Relaxed structures from a DFT study of interstitial H near the interface of SiO2 on 4H-SiC(1-100)

They can include metastable forms and reference structures, such as a clean host or a free molecule. Learned potentials proposed many of the starting structures, and made any amorphous part.

A periodic cell (C80H5O69Si112, net moment 1 μB), relaxed in HSE06:
266
Lattice="12.3112 0 0 0 10.0772 0 -0.1149 0.7693 25.09" pbc="T T T"
Si 7.631 5.164 0.192
Si 4.536 5.275 0.174
C 7.77 7.07 0.209
C 4.618 7.19 0.16
H 3.053 10.027 0.184
Si 1.491 5.295 0.327
C 1.503 7.184 0.256
Si 10.758 5.146 0.362
C 10.748 7.037 0.373
Si 6.108 2.689 1.148
Si 3.039 2.785 1.126
C 9.161 4.54 1.135
C 6.083 4.574 1.056
Si 3.072 7.761 1.14
Si 6.176 7.768 1.064
Si -0.004 2.649 1.17
Si 9.196 2.696 1.238
C 0 4.536 1.183
C 3.048 4.677 1.189
Si 9.223 7.755 1.209
Si 12.29 7.76 1.19
C 3.058 9.629 1.207
C 12.247 9.639 1.206
C 6.18 9.652 1.172
C 9.204 9.651 1.193
Si 1.514 0.194 2.048
Si 4.607 0.202 2.031
C 1.543 2.087 2.035
C 4.563 2.101 2.011
Si 7.677 0.189 2.1
Si 10.735 0.186 2.106
C 7.644 2.085 2.077
C 10.755 2.08 2.08
Si 6.124 5.216 2.878
Si 9.192 5.211 2.92
C -0.013 7.101 2.948
C 3.071 7.138 2.924
C 6.162 7.115 2.86
Si -0.014 5.201 2.953
Si 3.064 5.251 2.95
C 9.22 7.107 2.956
Si 1.53 2.707 3.816
Si 4.586 2.71 3.802
Si 7.664 2.706 3.835
Si 10.755 2.703 3.839
C 1.531 4.596 3.837
C 4.602 4.6 3.809
C 7.656 4.594 3.804
C 10.74 4.591 3.817
Si 1.53 7.747 3.824
Si 7.676 7.735 3.816
Si 10.761 7.731 3.84
Si 4.62 7.752 3.788
C 1.516 9.635 3.825
C 4.611 9.641 3.811
C 7.681 9.623 3.853
C 10.749 9.62 3.859
Si -0.015 0.185 4.72
Si 3.063 0.185 4.701
Si 6.138 0.188 4.713
Si 9.217 0.182 4.736
C -0.013 2.081 4.707
C 3.06 2.08 4.702
C 6.126 2.081 4.697
C 9.213 2.079 4.719
Si 1.53 5.227 5.605
Si 4.609 5.227 5.586
Si 7.673 5.226 5.587
Si 10.752 5.225 5.593
C 1.532 7.121 5.604
C 4.616 7.124 5.574
C 7.681 7.118 5.59
C 10.761 7.116 5.609
Si -0.017 2.707 6.476
Si 3.06 2.706 6.472
Si 6.14 2.705 6.465
Si 9.222 2.706 6.492
C -0.016 4.595 6.47
C 3.074 4.597 6.493
C 6.138 4.593 6.472
C 9.216 4.595 6.478
Si -0.012 7.744 6.492
Si 3.077 7.742 6.48
Si 6.149 7.745 6.475
Si 9.22 7.743 6.486
C -0.013 9.631 6.492
C 3.063 9.631 6.479
C 6.146 9.633 6.484
C 9.226 9.632 6.503
C 4.604 2.079 7.332
C 1.514 2.08 7.354
C 7.679 2.083 7.36
C 10.767 2.087 7.386
Si 1.523 10.263 7.371
Si 4.604 10.261 7.356
Si 7.686 10.266 7.373
Si 10.767 10.268 7.386
Si -0.012 5.227 8.24
Si 6.145 5.224 8.245
C 6.159 7.117 8.244
Si 3.08 5.223 8.28
Si 9.226 5.227 8.258
C -0.014 7.12 8.271
C 3.081 7.118 8.267
C 9.224 7.122 8.26
Si 1.507 2.698 9.122
Si 4.611 2.707 9.086
Si 7.684 2.713 9.133
C 1.513 4.589 9.131
C 7.674 4.602 9.12
C 10.781 4.605 9.138
Si 1.531 7.745 9.143
Si 4.638 7.733 9.142
Si 7.689 7.746 9.145
C 1.519 9.63 9.15
C 4.612 9.617 9.122
C 7.695 9.633 9.144
Si 10.771 2.714 9.172
C 4.631 4.596 9.177
Si 10.751 7.752 9.157
C 10.775 9.639 9.162
C 3.069 2.048 9.916
C 6.125 2.077 9.969
C 9.218 2.075 10.022
Si 3.076 10.229 10.006
Si 6.144 10.27 9.992
Si 9.237 10.275 10.033
C 0.005 2.097 10.098
Si -0.007 10.271 10.074
Si 1.503 5.234 10.896
Si 7.684 5.233 10.902
Si 10.783 5.253 10.926
C 1.531 7.126 10.92
C 4.679 7.113 10.93
C 7.693 7.137 10.933
Si 4.669 5.22 10.995
C 10.73 7.149 10.953
C 9.242 4.527 11.545
Si 3.051 2.698 11.617
Si 6.087 2.687 11.726
C 3.043 4.588 11.73
Si 9.238 2.712 11.805
Si 3.12 7.695 11.768
Si -0.023 7.761 11.783
Si 6.186 7.808 11.82
Si 9.195 7.821 11.826
C 3.09 9.567 11.788
C 6.151 9.681 11.759
C 9.242 9.69 11.825
Si 0.006 2.747 11.913
C -0.026 4.644 11.889
C 6.234 4.559 11.908
C -0.008 9.622 11.87
C 4.526 2.1 12.611
C 7.627 2.131 12.631
Si 4.603 10.286 12.649
Si 7.67 10.343 12.642
C 1.627 2.036 12.654
C 10.76 2.086 12.712
Si 1.58 10.211 12.678
Si 10.778 10.292 12.781
O 3.263 6.921 13.221
O 12.191 7.099 13.28
Si 2.941 5.335 13.43
O 6.395 7.491 13.453
O 8.966 7.518 13.477
Si 0.041 5.504 13.576
H 10.7 2.471 13.738
Si 7.024 4.418 13.682
H 8.795 5.914 13.772
O 7.3 2.795 13.876
O 8.526 4.986 13.87
O 2.114 2.46 13.96
H 4.642 9.823 14.052
Si 3.742 2.767 14.155
O 1.512 5.257 14.16
O 1.729 9.69 14.207
O 7.645 9.73 14.158
O 3.873 4.387 14.337
Si 7.648 8.117 14.315
O 10.81 9.816 14.352
O 11.351 5.087 14.774
O 6.177 4.918 14.922
O 4.245 2.139 15.535
Si 1.746 8.99 15.659
O 2.788 7.741 15.761
O 7.643 7.823 15.896
O 0.218 8.519 15.947
Si 11.169 9.405 15.884
Si 11.309 4.673 16.339
O 10.995 3.088 16.429
Si 5.996 5.119 16.492
O 5.061 6.433 16.628
O 9.94 8.659 16.593
O 11.481 0.612 16.791
O 2.238 10.093 16.752
Si 3.937 7.538 16.899
Si 4.147 2.846 16.992
O 2.887 3.849 17.085
O 0.414 4.926 17.114
O 7.456 5.22 17.105
O 10.121 5.445 17.09
O 5.404 3.808 17.235
Si 8.486 8.34 17.223
O 4.567 9.036 17.165
Si 11.655 2.032 17.461
O 0.884 2.426 17.733
Si 1.478 3.93 17.841
Si 3.51 10.149 17.763
O 7.763 9.625 17.95
O 4.082 1.568 17.981
Si 8.763 5.504 17.961
O 3.148 7.129 18.256
O 8.611 7.108 18.3
O 10.98 2.14 18.917
O 8.804 4.35 19.114
O 3.092 9.604 19.231
O 1.755 4.351 19.374
Si 7.987 10.193 19.49
Si 3.272 8.029 19.596
O 9.553 9.768 19.63
O 7.856 1.774 19.776
O 4.769 7.79 20.148
Si 8.51 3.249 20.298
O 11.668 8.168 20.39
O 6.974 9.308 20.45
Si 11.238 2.174 20.516
O 2.054 7.607 20.535
Si 10.638 9.383 20.761
Si 1.169 4.346 20.88
O 11.489 0.66 21.039
O 0.158 3.091 21.002
O 9.865 2.814 21.075
O 0.355 5.74 21.088
Si 0.576 7.346 21.115
Si 6.071 8.069 21.058
O 6.892 6.677 21.239
O 7.75 4.191 21.421
O 2.402 4.146 21.95
O 9.648 8.993 21.968
Si 7.771 5.654 22.157
O 9.206 6.441 22.342
O 5.469 8.355 22.522
O 0.599 7.899 22.619
Si 9.349 7.895 23.079
O 2.933 8.976 23.137
Si 2.735 4.511 23.494
Si 4.473 8.935 23.626
O 7.307 5.473 23.715
Si 1.407 8.796 23.668
O 0.769 10.307 23.703
O 4.088 5.418 23.755
O 4.975 10.494 23.756
O 7.655 0.9 23.879
O 10.501 0.873 23.913
O 1.46 5.427 23.919
O 7.98 8.238 23.924
H 10.692 5.504 24.039
O 10.622 8.114 24.06
Si 11.988 1.041 24.582
Si 6.181 1.115 24.571
Si 9.077 1.207 24.62
O 2.86 3.267 24.57
O -0.086 2.656 24.782
O 5.968 2.722 24.762
O 9.088 2.827 24.829

A periodic cell (C80H5O69Si112, charge -1), relaxed in HSE06:
266
Lattice="12.3112 0 0 0 10.0772 0 -0.1149 0.7693 25.09" pbc="T T T"
Si 7.633 5.166 0.193
Si 4.538 5.277 0.172
C 7.772 7.072 0.208
C 4.621 7.193 0.157
H 3.058 10.032 0.182
Si 1.493 5.299 0.329
C 1.506 7.189 0.255
Si 10.761 5.149 0.365
C 10.751 7.04 0.372
Si 6.111 2.692 1.149
Si 3.042 2.788 1.126
C 9.163 4.544 1.135
C 6.085 4.577 1.054
Si 3.076 7.765 1.14
Si 6.179 7.77 1.066
Si -0.001 2.653 1.172
Si 9.199 2.699 1.24
C 0.003 4.54 1.183
C 3.051 4.681 1.187
Si 9.226 7.758 1.21
Si 12.292 7.764 1.191
C 3.062 9.633 1.205
C 12.25 9.643 1.205
C 6.184 9.655 1.171
C 9.207 9.655 1.193
Si 1.518 0.198 2.05
Si 4.61 0.206 2.034
C 1.547 2.091 2.033
C 4.566 2.105 2.008
Si 7.68 0.192 2.102
Si 10.739 0.19 2.108
C 7.647 2.088 2.075
C 10.758 2.084 2.079
Si 6.127 5.22 2.88
Si 9.195 5.215 2.924
C -0.008 7.106 2.945
C 3.076 7.142 2.921
C 6.166 7.119 2.857
Si -0.01 5.205 2.957
Si 3.069 5.255 2.952
C 9.223 7.111 2.955
Si 1.536 2.711 3.819
Si 4.59 2.714 3.805
Si 7.668 2.71 3.838
Si 10.759 2.708 3.842
C 1.537 4.601 3.835
C 4.607 4.605 3.809
C 7.659 4.598 3.804
C 10.743 4.595 3.816
Si 7.68 7.739 3.82
Si 10.765 7.736 3.842
Si 1.535 7.751 3.825
Si 4.624 7.756 3.791
C 1.522 9.639 3.822
C 4.615 9.645 3.809
C 7.685 9.627 3.851
C 10.754 9.625 3.857
Si -0.01 0.19 4.722
Si 3.069 0.189 4.705
Si 6.143 0.192 4.718
Si 9.221 0.187 4.74
C -0.007 2.086 4.702
C 3.065 2.085 4.701
C 6.13 2.086 4.697
C 9.217 2.084 4.717
Si 1.536 5.231 5.609
Si 4.616 5.232 5.593
Si 7.677 5.23 5.594
Si 10.755 5.229 5.599
C 1.539 7.126 5.599
C 4.621 7.129 5.572
C 7.684 7.122 5.588
C 10.766 7.12 5.606
Si -0.011 2.713 6.478
Si 3.067 2.711 6.477
Si 6.146 2.712 6.472
Si 9.226 2.712 6.497
C -0.01 4.601 6.466
C 3.08 4.602 6.493
C 6.143 4.599 6.477
C 9.219 4.6 6.479
Si -0.006 7.748 6.493
Si 3.083 7.746 6.484
Si 6.154 7.749 6.481
Si 9.225 7.748 6.49
C -0.007 9.636 6.487
C 3.07 9.636 6.478
C 6.151 9.638 6.482
C 9.23 9.637 6.5
C 4.61 2.084 7.336
C 1.521 2.084 7.352
C 7.683 2.09 7.36
C 10.775 2.092 7.377
Si 1.528 10.268 7.373
Si 4.611 10.266 7.362
Si 7.691 10.273 7.379
Si 10.773 10.275 7.386
Si -0.016 5.231 8.246
C 6.165 7.122 8.244
Si 3.087 5.227 8.287
Si 6.159 5.228 8.264
Si 9.229 5.228 8.274
C -0.006 7.126 8.26
C 3.088 7.123 8.265
C 9.228 7.126 8.253
Si 1.513 2.703 9.126
Si 4.621 2.713 9.098
Si 7.695 2.728 9.142
C 1.517 4.593 9.123
C 7.678 4.612 9.141
C 10.787 4.614 9.137
Si 1.534 7.748 9.141
Si 4.646 7.736 9.148
C 1.526 9.635 9.146
C 4.62 9.622 9.123
C 7.701 9.64 9.14
Si 10.775 2.729 9.169
C 4.636 4.6 9.183
Si 7.698 7.749 9.154
Si 10.756 7.754 9.153
C 10.781 9.645 9.152
C 3.076 2.053 9.922
C 6.133 2.085 9.978
C 9.231 2.091 10.008
Si 3.083 10.233 10.008
Si 6.155 10.277 10
Si 9.244 10.299 10.029
C 0.012 2.1 10.091
Si -0.005 10.276 10.069
Si 1.494 5.235 10.889
C 1.534 7.129 10.913
C 4.685 7.116 10.934
C 7.705 7.142 10.927
C 10.736 7.147 10.927
Si 4.682 5.221 11.011
Si 7.745 5.223 10.961
Si 10.718 5.234 10.956
Si 3.057 2.703 11.628
Si 6.103 2.696 11.746
C 3.036 4.593 11.726
C 9.246 4.593 11.735
Si 9.25 2.783 11.787
Si 3.122 7.698 11.763
Si -0.034 7.757 11.767
Si 6.205 7.807 11.82
Si 9.216 7.829 11.815
C 3.097 9.571 11.786
C 6.16 9.686 11.762
C 9.252 9.705 11.8
Si 0.006 2.753 11.909
C -0.031 4.644 11.868
C 6.233 4.563 11.935
C -0.005 9.62 11.86
C 4.532 2.107 12.631
C 7.66 2.134 12.616
C 1.63 2.033 12.655
C 10.763 2.091 12.692
Si 1.58 10.208 12.667
Si 4.614 10.289 12.653
Si 7.692 10.339 12.654
Si 10.774 10.304 12.761
O 3.239 6.925 13.219
O 12.171 7.099 13.266
Si 2.898 5.341 13.42
O 6.41 7.472 13.441
O 9.054 7.604 13.445
H 8.946 5.294 13.509
Si 0 5.5 13.548
H 10.699 2.477 13.717
Si 6.998 4.434 13.742
O 7.459 2.843 13.853
O 2.11 2.434 13.974
O 7.652 9.683 14.148
H 4.642 9.817 14.053
Si 3.733 2.777 14.171
O 1.468 5.266 14.15
O 8.236 5.369 14.181
O 1.727 9.673 14.195
O 3.799 4.397 14.347
Si 7.71 8.044 14.283
O 10.821 9.847 14.346
O 11.313 5.068 14.752
O 6.053 4.633 15.012
O 4.25 2.168 15.561
Si 1.73 8.972 15.641
O 2.767 7.72 15.762
O 7.649 7.809 15.884
O 0.203 8.51 15.935
Si 11.159 9.407 15.866
Si 11.275 4.662 16.315
O 10.972 3.074 16.421
Si 5.947 5.053 16.535
O 5.044 6.403 16.595
O 9.938 8.662 16.591
O 2.219 10.075 16.74
O 11.478 0.598 16.802
Si 3.928 7.509 16.884
Si 4.115 2.838 17.029
O 2.845 3.835 17.085
O 0.376 4.92 17.103
O 7.407 5.206 17.134
O 10.09 5.425 17.078
Si 8.477 8.329 17.197
O 4.547 9.011 17.166
O 5.339 3.809 17.387
Si 11.629 2.024 17.458
O 0.852 2.425 17.754
Si 1.44 3.932 17.836
Si 3.483 10.122 17.755
Si 8.735 5.499 17.947
O 7.759 9.616 17.942
O 4.036 1.542 17.995
O 3.154 7.09 18.251
O 8.602 7.103 18.29
O 10.946 2.137 18.914
O 8.793 4.349 19.114
O 3.062 9.568 19.221
O 1.72 4.367 19.37
Si 7.981 10.185 19.475
Si 3.264 7.998 19.585
O 9.546 9.763 19.629
O 7.848 1.768 19.771
O 4.761 7.778 20.147
Si 8.499 3.246 20.291
O 11.667 8.166 20.39
O 6.967 9.303 20.443
Si 11.22 2.172 20.509
O 2.051 7.569 20.531
Si 10.633 9.38 20.755
Si 1.149 4.346 20.879
O 11.482 0.659 21.033
O 0.142 3.087 20.999
O 9.85 2.809 21.077
O 0.33 5.737 21.107
Si 0.571 7.34 21.116
Si 6.066 8.065 21.051
O 6.887 6.674 21.24
O 7.742 4.187 21.421
O 2.387 4.148 21.947
O 9.647 8.99 21.966
Si 7.768 5.651 22.155
O 9.204 6.439 22.338
O 5.467 8.356 22.516
O 0.604 7.908 22.615
Si 9.348 7.893 23.077
O 2.935 8.983 23.136
Si 2.73 4.515 23.491
Si 4.476 8.938 23.624
O 7.308 5.474 23.715
Si 1.41 8.802 23.668
O 0.772 10.312 23.701
O 4.085 5.422 23.75
O 4.982 10.496 23.752
O 7.66 0.904 23.879
O 10.504 0.876 23.912
O 1.458 5.434 23.919
O 7.98 8.238 23.921
H 10.696 5.508 24.041
O 10.621 8.113 24.057
Si 11.991 1.045 24.584
Si 6.185 1.118 24.573
Si 9.081 1.211 24.622
O 2.859 3.272 24.567
O -0.083 2.661 24.781
O 5.971 2.725 24.76
O 9.091 2.83 24.829
